Relaxed crystal structures

Cd3SeS2 (Cmc21), relaxed in r2SCAN:
{"group": "Cmc2_1", "cell": {"a": 12.669, "b": 7.311, "c": 6.867}, "sites": [["Cd", "4a", 0, 0.3228, -0.007], ["Cd", "8b", 0.3283, 0.3382, 0.0088], ["Se", "4a", 0, 0.3302, 0.3799], ["S", "8b", 0.3316, 0.3352, 0.3803]]}
